Relaxed structures from a DFT study of interstitial H in amorphous In-Ga-Zn oxide (In:Ga:Zn = 10:1:1)

They can include metastable forms and reference structures, such as a clean host or a free molecule. Learned potentials proposed many of the starting structures, and made any amorphous part.

A periodic cell (Ga6HIn60O105Zn6, charge -1), relaxed in HSE06:
178
Lattice="13.4252 0 0 0 13.4252 0 0 0 13.4252" pbc="T T T"
O 6.907 5.823 0.024
O 11.416 12.431 0.145
O 5.749 0.364 0.23
In 10.382 3.276 0.189
O 12.329 3.943 0.323
In 0.373 2.444 0.423
O 0.792 6.286 0.512
O 1.925 0.432 0.644
O 9.898 1.395 0.831
In 9.06 6.028 0.758
O 2.953 9.215 0.782
In 2.606 7.169 0.949
In 3.93 13.176 1.134
O 11.056 6.84 1.172
In 6.12 2.32 1.256
In 3.021 3.695 1.444
O 0.973 11.118 1.434
In 7.223 12.732 1.42
O 3.89 5.542 1.457
O 4.129 2.04 1.677
In 12.78 5.419 1.687
In 12.412 10.564 1.703
O 9.376 4.232 1.778
In 5.888 5.974 1.807
O 10.49 9.684 1.771
In 11.184 0.213 1.909
O 13.033 1.333 2.028
O 1.069 3.781 2.045
In 5.628 9.881 1.972
O 5.476 11.989 2.287
O 7.218 1.17 2.502
O 9.009 12.466 2.496
In 0.984 13.14 2.527
O 6.254 4.03 2.613
O 7.975 6.357 2.723
O 5.629 7.788 2.724
In 2.272 10.004 2.71
O 2.86 12.227 2.818
O 12.409 12.274 2.939
O 2.288 7.694 2.977
In 11.137 7.904 3
O 7.466 9.721 2.961
O 12.827 9.06 3.122
In 9.322 10.563 3.294
In 8.213 4.332 3.457
O 12.582 6.386 3.498
Ga 7.638 7.984 3.562
O 4.231 9.868 3.604
In 0.347 2.727 3.704
O 11.953 3.685 3.8
In 8.615 0.743 3.856
O 10.663 0.876 3.908
O 1.714 1.224 3.895
O 9.507 8.466 4.158
Zn 5.277 4.024 4.335
In 3.95 7.842 4.31
In 0.631 7.878 4.416
In 4.155 11.937 4.435
O 1.634 9.689 4.666
O 8.841 2.824 4.854
O 4.586 5.849 4.862
O 4.572 0.556 5.018
Zn 10.9 2.571 4.965
O 3.677 3.283 4.953
O 0.948 4.264 5.009
O 10.21 11.421 4.953
In 11.719 12.803 4.98
Ga 3.043 1.56 5.15
O 6.963 4.654 5.264
In 12.519 5.154 5.275
O 7.176 7.805 5.342
O 0.2 12.455 5.43
O 7.859 13.288 5.496
In 2.705 5.04 5.64
O 2.323 7.132 5.676
O 5.549 11.468 5.898
O 13.13 6.958 6.073
O 2.83 11.937 6.128
O 12.18 1.347 6.165
In 1.068 10.75 6.334
In 6.073 0.244 6.423
Ga 7.841 3.432 6.372
In 6.009 6.332 6.404
O 10.503 6.936 6.433
O 4.66 8.175 6.356
In 9.04 8.324 6.446
In 6.179 9.586 6.397
O 11.14 4.085 6.48
O 8.125 10.111 6.561
In 9.006 11.92 6.59
O 2.038 1.579 6.714
O 12.786 9.587 6.874
In 0.47 0.29 7.068
O 6.722 2.198 7.151
Ga 11.992 7.973 7.183
In 2.789 7.897 7.547
O 8.568 4.557 7.606
O 2.662 5.082 7.73
In 3.95 11.33 7.735
O 10.735 12.243 7.685
In 11.972 2.685 7.812
O 0.137 4.037 7.863
In 10.43 5.5 7.937
O 7.098 7.458 7.949
H 8.189 13.13 7.931
O 2.342 9.854 7.996
O 5.694 4.932 8.149
O 10.404 9.073 8.11
Zn 11.892 10.777 8.147
O 0.328 11.938 8.127
O 5.346 12.945 8.224
In 1.889 2.974 8.265
O 5.644 10.136 8.414
O 12.227 6.902 8.715
O 0.154 1.545 8.878
O 3.755 2.367 8.891
O 10.644 1.595 9.013
In 5.881 2.887 8.975
In 0.548 5.644 8.987
In 7.57 5.712 9.109
O 4.138 7.337 9.176
Zn 6.598 11.748 9.234
O 1.476 7.474 9.315
In 9.646 13.086 9.303
In 3.951 5.25 9.389
O 3.07 12.053 9.521
O 10.97 4.217 9.555
O 9.448 6.567 9.611
In 5.976 8.432 9.606
In 4.047 0.408 9.735
In 1.274 11.038 9.731
O 8.425 11.465 9.803
In 9.697 8.776 10.02
O 12.619 10.192 9.995
O 7.61 3.788 10.137
O 2.036 4.428 10.229
O 5.817 1.311 10.273
In 9.469 2.839 10.303
In 13.111 8.185 10.427
In 12.314 1.264 10.526
O 6.473 6.441 10.77
In 3.031 8.103 10.843
O 7.691 8.947 10.763
O 11.219 12.906 10.799
O 8.677 0.903 10.863
O 4.76 4.035 10.877
In 10.99 5.761 11.012
O 13.16 5.978 11.014
O 4.684 9.295 11.152
O 1.475 9.397 11.234
O 6.075 11.933 11.184
Zn 3.151 2.957 11.308
O 11.198 7.828 11.323
O 2.964 1.044 11.382
O 0.816 12.007 11.711
O 10.859 2.221 11.783
O 10.013 10.181 11.774
In 7.967 10.846 11.803
In 11.989 11.24 11.828
In 6.815 0.623 11.871
In 6.529 4.482 11.879
O 0.192 1.373 12.09
Zn 7.372 7.493 12.134
Ga 1.615 0.185 12.247
In 1.334 5.313 12.154
Ga 4.977 10.81 12.193
O 2.924 6.668 12.267
O 9.708 4.893 12.404
In 10.006 0.24 12.499
O 6.968 2.719 12.865
O 2.107 3.518 12.951
In 1.757 10.515 13.016
O 3.548 11.696 12.951
O 8.206 12.618 12.959
In 10.671 8.691 13.243
O 12.571 9.718 13.164
O 8.77 7.872 13.327
O 6.294 10.25 13.416

A periodic cell (Ga6HIn60O105Zn6, charge -1), relaxed in r2SCAN:
178
Lattice="13.4252 0 0 0 13.4252 0 0 0 13.4252" pbc="T T T"
O 6.913 5.836 0.017
O 6.32 10.483 0.059
O 5.75 0.366 0.226
In 10.428 3.37 0.169
O 11.555 12.384 0.201
O 2.067 0.604 0.321
O 12.47 3.697 0.44
In 0.533 2.156 0.685
In 8.964 6.131 0.656
O 0.862 6.04 0.812
O 10.863 6.987 0.814
O 10.102 1.426 0.903
O 3.29 9.349 0.865
In 2.587 7.237 0.988
In 3.869 13.308 1.162
In 6.165 2.313 1.299
O 1.005 11.098 1.33
In 7.161 12.653 1.445
O 3.861 5.586 1.49
O 10.46 9.774 1.54
In 12.415 10.606 1.483
In 3.05 3.73 1.55
O 9.351 4.314 1.735
O 4.156 2.041 1.776
In 5.854 5.948 1.798
In 5.382 9.868 1.911
In 11.34 0.216 1.998
In 12.992 4.926 2.014
O 5.34 12.024 2.338
O 13.257 1.132 2.42
O 1.192 3.483 2.377
O 7.187 1.089 2.549
O 9.02 12.458 2.489
O 7.864 6.386 2.617
O 6.193 4.013 2.7
O 5.518 7.8 2.698
In 11.122 7.902 2.661
O 12.862 8.987 2.735
In 2.247 10.076 2.699
O 7.333 9.787 2.834
O 2.782 12.353 2.881
O 2.257 7.811 2.952
O 12.3 12.081 3.024
In 9.285 10.506 3.156
O 12.439 6.387 3.31
Ga 7.454 8.032 3.408
In 0.895 12.992 3.393
In 8.216 4.423 3.471
O 11.981 3.686 3.688
O 4.147 9.915 3.708
O 9.436 8.388 3.837
In 8.653 0.712 3.861
O 10.729 0.814 4.03
In 0.38 2.686 4.244
In 0.515 7.94 4.246
Zn 5.181 4.001 4.438
In 3.873 7.861 4.36
In 4.289 12.014 4.401
O 1.323 9.861 4.528
O 1.757 1.17 4.673
O 8.85 2.813 4.78
Zn 10.915 2.578 4.913
O 4.435 5.832 4.891
O 10.221 10.956 4.963
In 11.553 12.53 5.019
O 0.713 4.597 5.066
In 12.08 5.37 5.144
O 4.78 0.573 5.165
O 7.089 7.756 5.2
O 3.64 3.32 5.344
O 6.937 4.626 5.306
O 0.158 12.415 5.344
O 8.125 13.071 5.497
O 2.117 7.294 5.646
Ga 3.303 1.533 5.664
O 12.564 7.34 5.679
In 2.526 5.135 5.798
O 9.989 6.182 5.827
O 5.607 11.39 5.931
O 12.717 1.681 6.019
In 9.197 8.076 5.973
O 2.83 11.988 6.056
Ga 7.903 3.386 6.336
O 11.167 3.921 6.427
In 5.939 6.307 6.375
O 4.602 8.162 6.388
In 6.254 9.468 6.429
In 1.146 10.723 6.356
In 6.393 0.067 6.494
O 8.232 9.78 6.64
In 9.14 11.58 6.691
H 10.87 12.817 6.762
In 0.697 0.343 6.891
O 6.834 2.096 7.11
O 12.965 9.664 7.188
Ga 12.177 8.05 7.297
O 2.511 1.24 7.41
In 2.78 7.848 7.636
O 10.417 8.479 7.698
In 4 11.345 7.659
In 12.127 2.743 7.811
O 8.631 4.225 7.775
In 10.395 5.463 7.784
O 2.605 5.679 7.829
O 6.976 7.414 7.895
O 0.407 3.966 8.002
O 2.416 9.88 7.988
O 5.738 4.899 8.126
O 0.368 12.058 8.08
O 7.969 12.608 8.184
O 5.235 13.056 8.151
Zn 12.12 10.985 8.315
O 12.243 6.525 8.356
O 5.668 10.174 8.416
O 10.237 11.127 8.656
O 10.615 1.517 8.873
In 1.778 2.731 8.921
In 6.008 2.828 8.885
O 3.876 2.948 8.871
O 0.047 1.452 8.959
In 7.569 5.683 9.023
In 0.618 5.712 9.085
Zn 6.507 11.822 9.176
O 4.173 7.328 9.293
In 9.651 13.085 9.333
In 3.875 0.607 9.387
In 3.977 5.14 9.378
O 11.048 4.136 9.502
O 9.442 6.488 9.459
O 1.35 7.647 9.516
O 3.177 12.076 9.539
In 6.008 8.44 9.563
In 9.796 9.057 9.63
In 1.392 11.063 9.703
In 9.413 2.845 10.096
O 12.802 10.269 10.063
O 7.528 3.75 10.161
O 5.58 1.38 10.346
O 1.948 4.464 10.379
O 7.837 9.163 10.487
In 12.188 1.423 10.588
O 6.556 6.478 10.714
O 8.607 0.828 10.78
O 2.498 1.42 10.779
In 10.949 5.836 10.856
In 3.111 8.109 10.907
O 11.179 13.007 10.867
O 11.105 7.979 11.013
In 13.249 8.37 10.966
O 13.084 6.113 11.148
O 6.398 11.857 11.104
O 4.648 4.309 11.212
O 4.825 9.3 11.223
O 1.702 9.556 11.345
Zn 3.23 3.094 11.54
O 0.874 12.114 11.629
O 10.025 10.406 11.652
In 6.78 0.62 11.835
O 10.642 2.279 11.753
In 12.101 11.364 11.785
In 6.564 4.472 11.918
Zn 7.52 7.512 11.881
Ga 1.533 0.374 11.999
Ga 5.09 10.906 12.097
O 0.015 1.416 12.195
In 8.01 10.62 12.162
O 9.709 4.995 12.346
In 1.179 5.253 12.327
O 2.66 6.79 12.371
In 9.993 0.256 12.585
O 3.725 11.882 12.835
O 7.03 2.682 12.891
O 12.602 9.573 12.874
In 10.585 8.749 13.011
In 2.005 10.736 13.014
O 8.243 12.611 13.01
O 2.098 3.48 13.1
O 8.545 8.209 13.209

A periodic cell (Ga6HIn60O105Zn6, charge -1), relaxed in HSE06:
178
Lattice="13.4252 0 0 0 13.4252 0 0 0 13.4252" pbc="T T T"
O 6.918 5.786 0.015
O 6.328 10.428 0.029
O 5.744 0.36 0.22
In 10.464 3.362 0.181
O 11.557 12.374 0.213
O 2.089 0.614 0.3
O 12.484 3.687 0.491
In 8.973 6.102 0.642
In 0.56 2.168 0.679
O 0.881 6.044 0.814
O 10.86 6.981 0.843
O 10.149 1.413 0.907
O 3.319 9.334 0.874
In 2.605 7.239 0.996
In 3.867 13.3 1.15
In 6.153 2.31 1.288
O 1.011 11.014 1.31
In 7.146 12.678 1.449
In 3.056 3.738 1.534
O 3.87 5.585 1.481
O 10.467 9.77 1.548
In 12.419 10.584 1.503
O 4.152 2.049 1.741
O 9.335 4.284 1.712
In 5.862 5.943 1.779
In 5.397 9.853 1.905
In 11.415 0.238 1.987
In 13.027 4.938 2.03
O 5.336 12.014 2.317
O 13.304 1.128 2.4
O 1.215 3.495 2.378
O 7.225 1.124 2.524
O 8.944 12.422 2.514
O 7.865 6.355 2.616
O 6.173 4.008 2.682
O 5.519 7.774 2.704
In 11.116 7.88 2.675
In 2.266 10.072 2.699
O 12.818 8.99 2.795
O 7.333 9.737 2.818
O 2.774 12.347 2.874
O 2.257 7.821 2.953
O 12.342 12.091 3.014
In 9.264 10.48 3.139
O 12.445 6.378 3.332
In 8.187 4.374 3.428
Ga 7.46 7.995 3.414
In 0.915 13.011 3.433
O 12.016 3.682 3.715
O 4.159 9.909 3.693
O 9.439 8.377 3.844
In 8.663 0.688 3.852
O 10.735 0.794 4.01
In 0.404 2.707 4.254
In 0.526 7.96 4.259
Zn 5.177 4.008 4.446
In 3.885 7.859 4.352
In 4.282 12.001 4.399
O 1.323 9.88 4.521
O 1.755 1.191 4.648
O 8.852 2.817 4.768
Zn 10.926 2.573 4.915
O 4.443 5.837 4.911
O 10.181 10.977 4.94
In 11.549 12.499 4.988
O 0.741 4.589 5.092
O 4.749 0.563 5.172
In 12.117 5.366 5.17
O 7.112 7.753 5.213
O 3.632 3.322 5.35
O 6.934 4.625 5.281
O 0.146 12.441 5.364
O 8.118 13.119 5.521
O 2.157 7.307 5.635
Ga 3.279 1.538 5.668
O 12.681 7.292 5.738
In 2.544 5.15 5.8
O 10.076 6.26 5.872
O 5.613 11.395 5.913
In 9.203 8.104 5.983
O 2.838 11.948 6.041
O 12.713 1.709 6.052
Ga 7.894 3.393 6.319
O 11.169 3.939 6.44
In 5.957 6.314 6.368
O 4.623 8.172 6.372
In 6.256 9.484 6.424
In 1.135 10.729 6.354
In 6.37 0.087 6.483
O 8.228 9.802 6.626
In 9.127 11.605 6.688
H 10.868 12.801 6.739
In 0.634 0.353 6.941
O 6.823 2.113 7.108
O 12.943 9.671 7.16
Ga 12.168 8.046 7.299
O 2.461 1.243 7.396
In 2.8 7.856 7.619
O 8.602 4.291 7.724
O 10.419 8.516 7.715
In 3.987 11.343 7.654
In 12.105 2.765 7.837
In 10.388 5.474 7.794
O 2.59 5.694 7.823
O 6.956 7.41 7.905
O 2.406 9.873 7.98
O 0.381 3.974 8.056
O 5.726 4.901 8.125
O 0.362 12.051 8.089
O 5.217 13.053 8.13
O 7.975 12.616 8.197
Zn 12.109 10.967 8.318
O 12.227 6.544 8.395
O 5.656 10.176 8.404
O 10.227 11.149 8.672
O 10.61 1.519 8.908
In 1.765 2.733 8.919
In 5.999 2.841 8.88
O 3.862 2.93 8.851
O 0.025 1.466 8.976
In 7.564 5.685 9.019
In 0.61 5.73 9.094
Zn 6.492 11.833 9.162
O 4.157 7.33 9.287
In 9.642 13.094 9.349
In 3.872 0.614 9.373
In 3.965 5.141 9.35
O 11.012 4.14 9.504
O 9.432 6.487 9.466
O 1.338 7.651 9.533
O 3.153 12.095 9.506
In 5.991 8.441 9.551
In 9.796 9.069 9.645
In 1.385 11.07 9.709
In 9.42 2.84 10.148
O 7.541 3.746 10.149
O 12.802 10.276 10.078
O 5.591 1.364 10.309
O 1.953 4.481 10.374
O 7.829 9.163 10.486
In 12.184 1.394 10.608
O 6.557 6.475 10.706
O 8.609 0.827 10.809
O 2.497 1.419 10.764
In 10.95 5.847 10.846
In 3.093 8.108 10.895
O 11.166 12.996 10.895
O 11.099 7.985 11.017
In 13.235 8.377 10.964
O 6.393 11.855 11.101
O 4.651 4.298 11.16
O 13.082 6.119 11.161
O 4.801 9.303 11.188
O 1.696 9.559 11.344
Zn 3.21 3.112 11.519
O 0.882 12.114 11.632
O 10 10.393 11.676
In 6.766 0.64 11.83
O 10.655 2.263 11.772
Zn 7.546 7.526 11.841
In 12.092 11.352 11.803
In 6.544 4.477 11.894
Ga 1.536 0.375 11.991
In 7.997 10.663 12.139
Ga 5.094 10.883 12.094
O 0.025 1.419 12.198
In 1.194 5.286 12.324
O 9.765 4.98 12.352
O 2.665 6.812 12.377
In 9.991 0.241 12.609
O 3.733 11.856 12.839
O 6.961 2.681 12.866
O 12.575 9.565 12.875
In 10.576 8.735 13.03
In 2.02 10.72 13.008
O 8.231 12.622 13.02
O 2.096 3.506 13.093
O 8.576 8.119 13.209

A periodic cell (Ga6HIn60O105Zn6, charge -1), relaxed in r2SCAN:
178
Lattice="13.4252 0 0 0 13.4252 0 0 0 13.4252" pbc="T T T"
O 5.793 0.352 0.243
In 10.455 3.284 0.161
O 11.445 12.426 0.209
O 12.425 3.924 0.276
In 0.414 2.347 0.525
O 1.842 0.472 0.67
In 9.061 6.026 0.741
O 0.755 6.244 0.652
O 9.925 1.402 0.777
O 2.955 9.238 0.787
In 2.58 7.159 0.978
O 11.061 6.82 1.157
In 3.919 13.224 1.156
In 6.136 2.271 1.295
O 3.822 5.507 1.545
O 0.937 11.146 1.504
In 7.296 12.771 1.465
O 4.128 1.944 1.71
In 5.831 5.977 1.728
In 12.343 10.628 1.738
In 2.996 3.634 1.839
O 9.433 4.231 1.753
In 12.78 5.251 1.84
O 10.451 9.689 1.818
In 5.614 9.934 1.956
In 10.973 0.185 2.06
O 12.914 1.307 2.142
O 0.99 3.669 2.224
O 5.503 12.054 2.358
O 7.433 1.241 2.49
O 6.209 4.026 2.534
O 7.889 6.298 2.635
O 5.548 7.807 2.64
O 8.995 12.405 2.65
In 0.891 13.11 2.586
In 2.298 10.046 2.744
O 2.85 12.255 2.831
O 7.473 9.657 2.865
O 2.283 7.747 2.985
In 11.152 7.902 2.97
O 12.296 12.29 3.034
O 12.814 9.12 3.179
In 8.163 4.256 3.365
O 12.619 6.432 3.546
Ga 7.603 7.925 3.484
In 9.277 10.483 3.495
O 4.267 9.926 3.65
O 11.896 3.807 3.694
In 0.19 2.576 3.916
O 1.686 1.133 3.972
O 10.446 0.861 4.091
O 9.465 8.304 4.123
In 8.314 0.537 4.248
O 3.485 3.389 4.316
Zn 5.245 4.082 4.261
In 3.959 7.859 4.296
In 0.638 7.906 4.408
In 4.213 12.096 4.408
Zn 10.737 2.696 4.737
O 1.718 9.685 4.73
O 8.793 2.916 4.861
O 4.506 5.837 4.867
O 4.71 0.683 5.014
Ga 3.167 1.654 4.954
O 0.838 4.193 5.133
O 10.281 11.345 5.088
In 11.672 12.864 5.13
O 6.844 4.621 5.238
O 7.063 7.643 5.228
In 12.466 5.211 5.298
O 0.177 12.362 5.421
In 2.627 5.023 5.581
O 2.302 7.12 5.67
O 12.59 1.474 5.838
O 8.086 10.002 5.911
O 5.497 11.522 5.926
O 13.173 6.999 6.123
O 2.755 12.213 6.202
In 6.143 9.595 6.316
In 6.466 0.176 6.422
Ga 7.849 3.531 6.365
O 11.099 4.052 6.437
In 5.933 6.287 6.409
In 8.849 8.113 6.402
O 4.635 8.181 6.356
In 1.109 10.735 6.366
O 10.56 7.003 6.496
O 2.313 1.835 6.636
In 0.96 0.26 6.818
O 12.749 9.683 7.018
In 9.365 11.202 6.974
O 6.884 2.232 7.22
Ga 12.043 8.028 7.163
O 8.543 4.798 7.492
In 2.778 7.917 7.536
In 12.109 2.58 7.572
O 8.107 12.778 7.648
O 2.752 4.98 7.687
In 4.022 11.469 7.709
O 10.942 12.402 7.667
H 3.804 1.781 7.826
O 0.066 4.134 7.901
O 7.101 7.541 7.872
In 10.473 5.51 7.953
O 9.948 9.34 7.989
O 2.424 9.912 7.951
O 5.708 4.956 8.169
O 0.536 12.057 8.153
O 5.365 13.085 8.205
Zn 12.187 11.095 8.26
In 1.847 3.062 8.351
O 5.779 10.221 8.351
O 0.286 1.545 8.724
O 3.869 2.2 8.707
O 12.196 7.067 8.771
O 10.752 1.687 8.918
In 5.993 2.907 8.985
Zn 6.826 11.855 9.042
In 0.465 5.696 9.078
In 7.585 5.815 9.103
O 4.148 7.379 9.171
In 9.648 13.198 9.202
O 1.497 7.485 9.308
In 3.958 5.291 9.406
O 10.982 4.35 9.611
O 9.44 6.718 9.599
In 5.963 8.534 9.59
O 3.237 11.946 9.639
In 1.388 11.067 9.781
O 8.582 11.454 9.879
In 9.647 8.95 10.023
O 12.664 10.286 10.009
In 4.363 0.171 10.05
O 7.678 3.868 10.111
O 2.035 4.349 10.232
In 9.564 2.917 10.301
In 12.421 1.309 10.425
O 5.891 1.463 10.404
In 13.133 8.266 10.482
O 6.417 6.489 10.73
O 11.297 12.954 10.744
O 8.755 0.969 10.788
O 4.749 3.986 10.829
O 7.639 9.019 10.807
In 3.048 8.087 10.889
In 10.941 5.893 11.045
O 13.163 6.044 11.085
O 5.991 12.104 11.073
O 4.667 9.36 11.156
O 11.194 7.949 11.314
O 1.489 9.403 11.251
O 3.036 1.069 11.39
Zn 3.171 2.987 11.52
O 10.959 2.242 11.74
O 0.846 12.036 11.727
In 6.958 0.728 11.942
In 6.538 4.471 11.85
O 10.022 10.242 11.854
In 7.961 10.906 11.856
In 12.01 11.29 11.86
O 0.27 1.445 12.031
Zn 7.367 7.493 12.098
Ga 4.955 10.926 12.135
Ga 1.653 0.216 12.245
In 1.241 5.239 12.301
O 2.861 6.625 12.288
O 9.693 4.886 12.376
In 10.13 0.268 12.455
O 7.025 2.75 12.903
O 3.513 11.768 12.952
O 8.275 12.695 12.959
O 2.154 3.518 13.127
In 1.704 10.526 13.066
O 12.631 9.743 13.183
O 8.771 7.869 13.281
In 10.675 8.722 13.282
O 6.88 5.851 13.38
O 6.294 10.433 13.381

A periodic cell (Ga6HIn60O105Zn6, charge -1), relaxed in HSE06:
178
Lattice="13.4252 0 0 0 13.4252 0 0 0 13.4252" pbc="T T T"
In 10.437 3.291 0.207
O 11.409 12.434 0.219
O 5.776 0.374 0.282
O 12.387 3.946 0.284
In 0.372 2.384 0.439
O 0.875 6.288 0.495
O 1.902 0.508 0.636
In 9.062 6.028 0.721
O 9.928 1.409 0.809
O 2.885 9.253 0.771
In 2.701 7.181 0.942
O 11.098 6.833 1.089
In 3.931 13.203 1.153
In 6.149 2.289 1.331
O 3.889 5.472 1.383
In 3.021 3.644 1.457
O 0.95 11.195 1.489
In 7.282 12.783 1.489
In 12.86 5.406 1.644
O 4.139 1.996 1.726
In 12.369 10.653 1.727
O 9.405 4.261 1.759
In 5.871 5.979 1.763
O 10.485 9.705 1.796
In 11.035 0.21 2.04
In 5.668 9.872 1.986
O 12.974 1.328 2.069
O 1.07 3.735 2.054
O 5.529 11.98 2.325
O 5.267 7.809 2.408
O 7.423 1.236 2.508
In 0.949 13.159 2.546
O 6.234 4.031 2.584
O 7.893 6.308 2.664
In 2.298 10.056 2.722
O 8.95 12.362 2.666
O 2.881 12.282 2.813
O 2.285 7.707 2.949
In 11.223 7.897 2.904
O 7.484 9.531 2.949
O 12.882 9.07 3.046
O 12.355 12.317 3.023
In 8.194 4.245 3.416
O 12.635 6.365 3.444
In 9.297 10.468 3.47
Ga 7.879 7.872 3.624
In 0.332 2.702 3.732
O 4.253 9.916 3.654
O 11.936 3.666 3.789
O 10.447 0.807 4.024
O 1.683 1.186 3.974
O 9.63 8.336 4.104
In 3.967 7.839 4.234
In 8.325 0.519 4.252
Zn 5.247 3.995 4.299
In 0.668 7.881 4.337
In 4.231 12.045 4.411
O 1.605 9.715 4.657
O 4.55 5.845 4.793
Zn 10.835 2.549 4.886
O 8.885 2.941 4.91
O 3.618 3.3 4.875
O 0.921 4.253 5.03
O 4.656 0.611 5.088
Ga 3.093 1.552 5.147
O 10.259 11.345 5.093
In 11.646 12.84 5.077
O 6.88 4.587 5.249
In 12.5 5.15 5.227
O 7.205 7.564 5.293
O 0.134 12.45 5.521
In 2.685 5.056 5.61
O 2.334 7.154 5.66
O 5.611 11.548 5.88
O 13.139 6.98 5.985
O 8.107 9.953 5.954
O 12.24 1.421 6.114
O 2.848 12.004 6.085
O 4.704 8.164 6.292
In 6.142 9.627 6.281
In 1.116 10.783 6.33
In 6.456 0.178 6.413
Ga 7.891 3.527 6.393
In 5.967 6.26 6.364
O 11.126 4.179 6.492
O 10.525 7.111 6.563
In 8.798 8.143 6.685
O 2.131 1.638 6.775
In 0.538 0.352 7.044
O 12.75 9.682 6.984
In 9.334 11.239 6.97
Ga 12.103 8.011 7.086
O 6.924 2.231 7.255
O 8.553 4.811 7.528
In 2.837 7.953 7.502
O 2.678 5.087 7.712
In 4.009 11.465 7.688
O 8.075 12.773 7.668
In 11.959 2.728 7.755
O 10.877 12.342 7.8
H 3.823 1.776 7.868
O 0.092 4.131 7.871
O 7.096 7.532 7.941
O 2.395 9.904 7.93
In 10.471 5.577 7.964
O 5.716 4.973 8.135
O 9.84 9.429 8.129
O 0.489 12.026 8.191
O 5.323 13.086 8.203
In 1.829 3.058 8.32
O 5.758 10.217 8.325
Zn 12.142 11.018 8.278
O 3.866 2.35 8.646
O 12.259 7.069 8.705
O 0.152 1.616 8.836
O 10.641 1.687 9.006
In 5.989 2.899 8.984
In 0.545 5.725 8.979
Zn 6.786 11.862 9.032
In 7.58 5.795 9.13
O 4.175 7.405 9.141
O 1.526 7.513 9.289
In 9.576 13.203 9.256
In 3.982 5.316 9.353
O 10.974 4.325 9.583
O 9.457 6.697 9.624
In 5.978 8.555 9.59
O 3.202 11.917 9.595
In 1.37 11.047 9.781
O 12.654 10.258 10.037
O 8.45 11.578 10.005
In 4.384 0.059 10.106
O 7.652 3.868 10.141
In 9.654 8.887 10.104
O 2.061 4.358 10.18
O 5.821 1.468 10.413
In 9.522 2.935 10.368
In 13.148 8.245 10.434
In 12.331 1.294 10.497
O 6.43 6.48 10.748
O 4.754 4.019 10.781
In 3.063 8.13 10.836
O 7.638 9.017 10.824
O 11.229 12.953 10.806
O 8.708 1.003 10.871
In 11 5.849 11.044
O 13.204 6.026 11.001
O 4.68 9.37 11.141
O 5.879 12.153 11.121
O 1.488 9.399 11.241
O 2.983 1.036 11.293
Zn 3.188 2.941 11.35
O 11.234 7.906 11.321
O 0.835 12.031 11.722
O 10.922 2.254 11.79
O 10.016 10.217 11.849
In 6.494 4.497 11.861
In 7.956 10.888 11.911
In 11.991 11.296 11.861
In 6.899 0.737 11.955
O 0.233 1.399 12.044
In 1.372 5.305 12.144
Zn 7.344 7.507 12.13
Ga 1.647 0.208 12.233
O 2.978 6.655 12.216
Ga 4.946 10.902 12.172
O 9.734 4.88 12.375
In 10.061 0.265 12.496
O 6.936 2.772 12.911
O 2.13 3.504 12.942
O 3.502 11.751 12.962
O 8.223 12.692 12.991
In 1.673 10.528 13.054
O 12.626 9.78 13.18
O 8.805 7.86 13.269
In 10.701 8.724 13.272
O 6.908 5.846 13.401
O 6.31 10.374 13.368
